Relaxed surfaces of Re4Al3 (R-3)

Miller indices refer to the conventional cell with roughly a = 11.4 Å, c = 5.3 Å. A slab's termination, or an adsorbate's site, needn't be the most stable one. Unless it was free, the lattice is the bulk crystal's, which may come from another functional.

A (14-50) slab (30 Al and 40 Re atoms), relaxed in r2SCAN with the first 14 atoms held:
70
Lattice="5.2772 0 0 1.7591 17.4104 0 0 0 23.2105" pbc="T T F"
Re 0 0 11.605
Re 2.639 0 11.605
Re 1.707 2.514 11.633
Al 4.347 2.488 11.637
Al 0.829 5.002 11.588
Re 3.466 4.985 11.568
Al 2.689 7.49 11.62
Re 5.33 7.499 11.596
Re 1.707 9.911 11.615
Al 4.347 9.92 11.59
Re 3.571 12.425 11.643
Al 6.207 12.409 11.622
Al 2.689 14.922 11.573
Re 5.33 14.896 11.577
Al 4.677 2.764 6.805
Al 5.785 9.908 6.836
Al 2.066 7.497 6.933
Al 1.722 12.323 6.972
Al 4.333 17.146 7.114
Al 2.925 14.835 7.196
Re 3.505 5.096 7.339
Re 3.172 10.064 7.322
Re 4.391 12.328 7.31
Re 5.153 0.204 7.414
Re 2.041 2.391 7.389
Re 4.691 7.432 7.405
Re 0.957 4.925 7.518
Re 5.599 14.683 7.498
Re 3.692 1.367 9.006
Re 3.663 8.53 9.3
Re 5.192 3.544 9.392
Re 1.852 6.299 9.422
Al 1.011 8.744 9.357
Re 5.185 11.213 9.355
Re 1.559 13.724 9.376
Re 3.556 16.171 9.44
Al 1.049 1.196 9.525
Al 2.567 3.768 9.526
Re 2.437 11.186 9.524
Al 4.196 13.715 9.55
Al 6.19 16.259 9.526
Al 4.503 6.038 9.561
Al 2.533 11.373 13.65
Al 0.846 1.152 13.685
Al 2.84 3.695 13.661
Re 4.599 6.224 13.687
Al 4.469 13.642 13.684
Al 5.987 16.215 13.686
Re 3.48 1.239 13.771
Re 5.478 3.687 13.834
Re 5.184 11.112 13.789
Re 1.844 13.866 13.819
Re 1.852 6.198 13.855
Al 6.025 8.666 13.853
Re 3.374 8.881 13.911
Re 3.345 16.044 14.205
Re 1.438 2.727 15.712
Re 6.079 12.485 15.692
Re 2.345 9.978 15.806
Re 4.995 15.019 15.821
Re 1.883 17.206 15.797
Re 2.645 5.083 15.901
Re 3.864 7.346 15.889
Re 3.531 12.315 15.872
Al 4.111 2.575 16.014
Al 2.703 0.265 16.096
Al 5.314 5.088 16.238
Al 4.97 9.913 16.278
Al 1.251 7.502 16.374
Al 2.359 14.646 16.405

A (10-10) slab (24 Al and 32 Re atoms), relaxed in r2SCAN with the first 20 atoms held:
56
Lattice="5.2772 0 0 0 11.3978 0 0 0 27.658" pbc="T T F"
Al 2.588 4.046 11.482
Re 5.225 4.032 11.504
Re 1.812 6.495 12.006
Al 4.448 6.483 11.983
Re 3.571 8.934 12.409
Al 0.93 8.96 12.41
Re 0 0 12.912
Re 2.639 0 12.912
Al 4.347 2.437 13.414
Re 1.707 2.464 13.415
Al 0.829 4.915 13.841
Re 3.466 4.902 13.817
Re 0.052 7.366 14.32
Al 2.689 7.352 14.342
Re 1.707 9.731 14.794
Al 4.347 9.745 14.772
Al 0.93 0.784 15.274
Re 3.571 0.797 15.297
Re 0.052 3.235 15.7
Al 2.689 3.261 15.701
Al 1.929 4.902 7.394
Al 5.039 7.122 7.562
Re 2.411 7.358 7.844
Al 1.06 9.802 8.089
Re 3.758 9.5 8.369
Al 2.772 0.72 8.464
Al 4.291 3.515 8.839
Re 0.07 1.017 8.958
Re 1.639 3.111 9.107
Re 3.355 5.874 9.526
Re 0.655 5.623 9.765
Re 5.069 8.223 10.028
Al 2.405 8.232 10.247
Re 1.773 10.693 10.511
Al 4.39 10.618 10.674
Re 3.801 1.709 10.773
Al 1.129 1.668 11.178
Re 4.287 5.727 16.04
Re 1.758 5.757 16.379
Al 0.782 8.185 16.725
Re 3.425 8.326 16.868
Re 4.851 10.617 17.142
Al 2.256 10.79 17.121
Al 4.026 1.736 17.622
Re 1.413 1.998 17.566
Al 0.191 4.334 18.079
Re 2.915 4.058 18.295
Re 1.404 6.565 18.798
Al 4.042 6.5 18.929
Re 2.62 8.835 19.06
Re 3.959 11.151 19.41
Re 1.205 11.298 19.384
Al 5.268 8.846 19.498
Re 0.155 2.334 19.747
Al 2.779 1.971 20.168
Re 1.616 4.39 20.193

A (11-20) slab (12 Al and 16 Re atoms), relaxed in r2SCAN with the first 12 atoms held:
28
Lattice="5.2772 0 0 1.7591 6.5805 0 0 0 25.1474" pbc="T T F"
Re 0.88 3.29 10.521
Re 3.518 3.29 10.521
Re 1.812 0.905 11.318
Al 4.448 0.929 11.306
Re 1.812 5.172 12.188
Al 4.448 5.15 12.175
Al 2.588 2.789 12.959
Re 5.225 2.788 12.985
Al 0.93 0.502 13.783
Re 3.571 0.503 13.757
Re 3.466 4.698 14.553
Al 6.106 4.72 14.567
Al 1.923 5.963 7.143
Re 4.569 6.033 7.447
Al 5.912 3.649 7.724
Re 3.253 3.79 8.126
Al 4.626 1.499 8.606
Re 1.988 1.493 8.68
Re 5.255 5.642 9.652
Al 2.57 5.73 9.755
Al 4.405 2.363 15.298
Re 1.778 2.516 15.612
Re 4.361 6.449 16.15
Re 6.977 6.528 16.414
Re 5.727 3.954 17.013
Al 3.066 4.294 17.246
Re 4.117 1.789 17.622
Al 1.492 1.547 18.068

A (3-2-12) slab (30 Al and 40 Re atoms), relaxed in r2SCAN with the first 14 atoms held:
70
Lattice="7.4619 0 0 2.4881 12.3113 0 0 0 23.2538" pbc="T T F"
Re 0 0 11.627
Al 4.941 0.837 11.602
Re 2.464 1.777 11.569
Re 4.979 3.475 11.578
Re 7.517 5.304 11.648
Re 4.975 6.156 11.627
Re 2.432 7.007 11.606
Al 7.421 7.924 11.585
Al 2.492 9.655 11.57
Al 7.458 2.656 11.684
Al 2.529 4.387 11.669
Re 4.971 8.837 11.676
Re 7.486 10.534 11.685
Al 5.009 11.474 11.652
Al 7.378 7.62 6.749
Al 2.723 9.646 6.735
Al 5.244 0.65 7.038
Al 4.822 5.921 7.038
Al 5.222 11.154 6.986
Al 7.788 2.475 7.097
Re 2.776 1.484 7.429
Re 7.379 5.115 7.382
Re 7.71 10.248 7.427
Re 5.28 3.325 7.494
Re 2.425 7.196 7.486
Re 5.045 8.509 7.517
Re 2.787 12.075 7.458
Re 2.398 4.329 7.569
Re 8.663 8.723 9.06
Re 6.126 7.172 9.184
Re 3.623 10.709 9.246
Re 3.594 0.168 9.265
Re 6.155 1.934 9.302
Re 3.778 5.374 9.427
Al 3.657 2.798 9.546
Re 1.156 3.502 9.507
Al 8.652 6.097 9.506
Al 1.128 0.984 9.57
Al 6.228 4.552 9.597
Al 3.656 8.015 9.641
Al 6.14 9.813 9.569
Re 8.497 11.532 9.564
Al 6.294 4.297 13.613
Re 1.453 0.78 13.69
Al 3.81 2.498 13.685
Al 1.298 6.214 13.748
Al 3.722 7.759 13.656
Re 8.794 8.809 13.747
Al 6.293 9.513 13.708
Al 8.822 11.327 13.684
Re 6.172 6.937 13.827
Re 6.327 1.603 14.008
Re 3.795 10.378 13.952
Re 6.356 12.143 13.989
Re 3.824 5.139 14.069
Re 1.287 3.589 14.193
Re 4.905 3.802 15.737
Re 7.552 7.982 15.685
Re 7.163 0.237 15.795
Re 2.24 2.064 15.827
Re 7.525 5.115 15.768
Re 4.67 8.986 15.76
Re 7.174 10.827 15.825
Re 2.571 7.196 15.872
Al 5.128 6.39 16.216
Al 2.162 9.837 16.156
Al 4.706 11.662 16.216
Al 4.728 1.158 16.268
Al 7.227 2.665 16.519
Al 2.572 4.691 16.505
